Relaxed structures from a DFT study of these cases:
- HfCl4 adsorbed on a full inhibitor layer of ethanol (bound by EtOH + OH* → C2H5O* + H2O; 5.9 per nm²) on amorphous HfO2 with 6.7 OH per nm²
- the reaction [C2H5O]* + HfCl4 → Cl* + [C2H5O]HfCl3 at a full inhibitor layer of ethanol (bound by EtOH + OH* → C2H5O* + H2O; 5.9 per nm²) on amorphous HfO2 with 6.7 OH per nm²
- the reaction O-H* + HfCl4 → O-HfCl3* + HCl at a full inhibitor layer of ethanol (bound by EtOH + OH* → C2H5O* + H2O; 5.9 per nm²) on amorphous HfO2 with 6.7 OH per nm²
- HfCl4 adsorbed on a full inhibitor layer of ethanol (bound by EtOH + OH* → C2H5O* + H2O; 5.9 per nm²), less one molecule per cell, on amorphous HfO2 with 6.7 OH per nm²
- the reaction HfCl4 → HfCl3* + Cl* at a full inhibitor layer of ethanol (bound by EtOH + OH* → C2H5O* + H2O; 5.9 per nm²), less one molecule per cell, on amorphous HfO2 with 6.7 OH per nm²
- the reaction [C2H5O]* + HfCl4 → Cl* + [C2H5O]HfCl3 at a full inhibitor layer of ethanol (bound by EtOH + OH* → C2H5O* + H2O; 5.9 per nm²), less one molecule per cell, on amorphous HfO2 with 6.7 OH per nm²
- the reaction O-H* + HfCl4 → O-HfCl3* + HCl at a full inhibitor layer of ethanol (bound by EtOH + OH* → C2H5O* + H2O; 5.9 per nm²), less one molecule per cell, on amorphous HfO2 with 6.7 OH per nm²

They can include metastable forms and reference structures, such as a clean host or a free molecule. Learned potentials proposed many of the starting structures, and made any amorphous part.

A slab (C10ClH33Hf28O62), relaxed in r2SCAN+rVV10 with the first 49 atoms held:
134
Lattice="11.0452 0 0 -0.3012 10.8186 0 0 0 30" pbc="T T F"
H 3.936 6.808 6
O 4.147 7.473 6.655
H 0.503 1.544 7.021
H 2.618 3.776 7.005
O 1.034 0.885 7.479
O 1.971 3.436 7.627
H 6.892 8.544 7.691
O 1.544 9.102 7.87
O 9.528 8.735 8.066
Hf 3.057 7.979 8.209
H 4.377 10.627 8.22
O 2.018 6.307 8.3
O 4.565 9.685 8.312
O 6.901 8.257 8.61
Hf -0.088 9.996 8.559
O 10.165 4.413 8.75
Hf 2.333 1.742 8.914
O 4.261 1.958 8.916
Hf 1.026 4.792 8.981
H 6.879 6.044 8.958
O 9.872 0.572 9.287
O 6.962 5.309 9.578
O 7.571 2.533 9.751
Hf 8.725 8.243 9.782
O 1.72 0.124 9.932
Hf 5.617 9.168 10.042
O 1.548 3.061 10.13
Hf 8.717 4.309 10.109
O 3.958 7.954 10.117
Hf 5.618 2.347 10.356
O 9.403 6.454 10.389
O 10.53 9.066 10.431
O 5.564 0.263 10.567
Hf 8.797 1.012 10.78
O 7.66 9.826 10.836
O 0.983 5.385 10.872
O 5.046 4.194 10.951
O 6.887 7.56 10.973
O 9.74 2.813 11.216
Hf 6.206 5.764 11.69
O 1.466 8.172 11.661
Hf 0.733 10.249 11.7
Hf -0.152 6.857 11.828
Hf 0.517 3.438 11.92
O 7.726 4.499 11.956
O 4.279 2.079 12.061
O 6.846 1.814 12.203
Hf 3.387 7.977 12.179
O 5.192 9.052 12.168
O 9.958 0.182 12.267
O 0.994 1.492 12.355
O 4.186 6.124 12.357
O 2.783 10.19 12.548
Hf 5.156 0.299 12.638
O 10.281 5.041 12.589
Hf 7.39 8.701 12.74
Hf 4.044 3.955 12.829
O 9.409 8.108 12.797
O 2.073 4.006 13.151
O 6.775 6.875 13.472
O 6.714 10.467 13.468
Hf 7.471 3.147 13.586
O 5.802 4.316 13.634
O 0.442 9.913 13.732
O 0.386 6.875 13.91
Hf 10.781 1.074 14
O -0.061 3.167 14.208
O 3.014 8.109 14.235
O 8.858 1.761 14.308
O 4.472 0.025 14.537
Hf 10.239 5.16 14.57
O 8.274 4.74 14.817
Hf 10.157 8.611 14.754
O 7.915 8.751 14.844
Hf 2.244 10.085 14.765
O 3.854 2.77 14.868
O 6.516 1.873 14.981
H 5.722 4.965 15.017
Hf 7.885 0.154 15.138
O 1.536 1.234 15.096
Hf 1.876 3.346 15.12
O 3.228 5.195 15.152
Hf 7.458 6.674 15.35
Hf 1.942 6.789 15.348
O 9.602 10.522 15.388
O 9.477 6.844 15.614
O 0.761 5.051 15.796
O 5.835 5.443 15.913
O 0.998 8.62 15.859
Hf 4.848 1.43 15.951
O 6.512 0.055 16.71
O 3.064 10.797 16.695
Hf 4.173 4.862 17.004
H 7.832 3.194 17.056
H 6.096 10.002 17.124
O 2.492 3.513 17.192
O 2.96 6.64 17.192
O 5.17 2.932 17.406
Cl 6.791 7.765 17.489
H 1.987 1.035 17.808
H 2.973 8.595 17.765
C 2.578 0.117 17.878
H 0.679 2.831 17.894
H 1.569 10.102 17.926
C 7.47 3.515 18.036
H 7.31 4.595 18.002
H 0.935 4.568 18.051
C 1.425 3.597 18.154
C 2.96 7.614 18.239
C 6.196 2.787 18.407
H 6.404 1.719 18.524
H 0.83 7.581 18.54
H 8.241 3.306 18.783
O 4.631 5.243 18.848
H 3.889 7.505 18.801
C 3.474 0.146 19.101
H 4.12 1.028 19.088
C 1.745 7.456 19.123
H 3.809 10.078 19.139
H 5.798 3.162 19.353
C 1.908 3.389 19.569
H 1.73 6.468 19.589
H 2.426 2.439 19.683
H 2.589 4.187 19.862
H 1.751 8.208 19.916
H 2.879 0.181 20.017
H 6.219 7.065 20.096
H 1.053 3.404 20.249
C 4.741 5.496 20.22
H 6.897 5.451 20.287
H 3.928 6.161 20.544
C 6.078 6.105 20.591
H 4.605 4.55 20.766
H 6.133 6.249 21.672

A molecule (C2Cl3H5HfO), relaxed in r2SCAN+rVV10:
12
C2Cl3H5HfO
C 0.02 -1.812 -0.477
C 0.906 -0.594 -0.613
O 0.298 0.534 -0.014
H -0.941 -1.643 -0.962
H -0.154 -2.044 0.574
H 0.498 -2.674 -0.945
H 1.872 -0.751 -0.125
H 1.091 -0.356 -1.664
Hf -0.621 1.926 0.81
Cl 0.431 3.927 0.268
Cl -2.814 1.916 0.039
Cl -0.585 1.572 3.108
